Relaxed surfaces of Ag2RaGeS4 (I222)

Miller indices refer to the conventional cell with roughly a = 6.7 Å, b = 7.0 Å, c = 8.2 Å. A slab's termination, or an adsorbate's site, needn't be the most stable one. Unless it was free, the lattice is the bulk crystal's, which may come from another functional.

A (001) slab (6 Ag, 3 Ge, 3 Ra and 12 S atoms), relaxed in r2SCAN+rVV10:
24
Lattice="6.7075 0 0 0 7.0697 0 0 0 27.2358" pbc="T T F"
S 5.363 1.273 8.244
S 1.345 5.797 8.244
Ag 3.354 0 8.317
Ge 0 0 9.462
Ra 3.354 3.535 9.595
S 1.248 1.323 10.787
S 5.459 5.747 10.787
Ag 3.354 0 11.289
Ag 0 3.535 11.927
S 4.619 2.225 12.351
S 2.089 4.845 12.351
Ra 0 0 13.618
Ge 3.354 3.535 13.618
S 2.089 2.225 14.885
S 4.619 4.845 14.885
Ag 0 3.535 15.308
Ag 3.354 0 15.946
S 5.459 1.323 16.449
S 1.248 5.747 16.449
Ra 3.354 3.535 17.641
Ge 0 0 17.774
Ag 3.354 0 18.919
S 1.345 1.273 18.992
S 5.363 5.797 18.992

A (100) slab (8 Ag, 4 Ge, 4 Ra and 16 S atoms), relaxed in r2SCAN+rVV10:
32
Lattice="7.0697 0 0 0 8.1636 0 0 0 28.5247" pbc="T T F"
S 1.324 2.758 7.914
S 5.745 5.406 7.914
Ge 0 4.082 9.075
Ra 0 0 9.214
Ag 3.347 2.66 9.375
Ag 3.722 5.504 9.375
S 5.682 2.812 10.375
S 1.388 5.352 10.375
S 2.167 1.227 11.349
S 4.903 6.936 11.349
Ag 6.992 2.019 12.512
Ag 0.078 6.144 12.512
Ge 3.535 0 12.602
Ra 3.535 4.082 12.676
S 4.808 1.293 13.886
S 2.262 6.871 13.886
S 1.273 2.789 14.638
S 5.796 5.374 14.638
Ra 0 0 15.849
Ge 0 4.082 15.923
Ag 3.457 2.063 16.013
Ag 3.613 6.101 16.013
S 5.702 2.855 17.175
S 1.368 5.309 17.175
S 2.147 1.27 18.15
S 4.923 6.894 18.15
Ag 6.882 1.422 19.15
Ag 0.187 6.741 19.15
Ra 3.535 4.082 19.31
Ge 3.535 0 19.449
S 4.859 1.324 20.611
S 2.211 6.84 20.611

A (011) slab (12 Ag, 6 Ge, 6 Ra and 24 S atoms), relaxed in r2SCAN+rVV10 with the first 22 atoms held:
48
Lattice="6.7075 0 0 0 10.7993 0 0 0 31.9528" pbc="T T F"
S 5.436 3.192 12.45
S 2.082 8.592 12.45
Ra 3.354 0.772 13.304
Ra 0 6.171 13.304
S 2.082 3.751 14.158
S 5.436 9.15 14.158
Ag 0 2.666 14.945
Ag 3.354 8.065 14.945
S 1.272 0.272 15.822
S 4.625 5.672 15.822
Ge 3.354 3.857 15.976
Ge 0 9.257 15.976
S 4.625 2.042 16.131
S 1.272 7.442 16.131
Ag 0 5.049 17.008
Ag 3.354 10.448 17.008
S 2.082 3.964 17.795
S 5.436 9.363 17.795
Ra 0 1.543 18.649
Ra 3.354 6.943 18.649
S 5.436 4.522 19.502
S 2.082 9.922 19.502
Ra 6.68 0.056 8.361
S 5.5 3.017 8.767
S 2.066 8.514 8.769
Ag 3.477 2.202 9.807
Ag 0.199 7.281 9.775
S 1.32 4.975 10.485
Ge 0.017 3.203 10.617
Ge 3.332 8.487 10.589
S 4.611 10.336 10.557
S 1.38 1.411 10.743
S 4.699 6.756 10.682
Ag 3.517 4.533 11.542
Ag 6.628 9.578 11.783
Ag 3.274 3.536 20.17
Ag 0.163 8.581 20.411
S 4.734 0.903 21.21
S 1.345 6.358 21.271
Ge 3.371 9.911 21.336
S 1.257 2.778 21.395
Ge 6.686 4.627 21.364
S 4.674 8.138 21.467
Ag 0.123 0.113 22.146
Ag 3.553 5.833 22.178
S 5.42 4.6 23.183
S 2.147 10.097 23.186
Ra 3.326 2.259 23.591
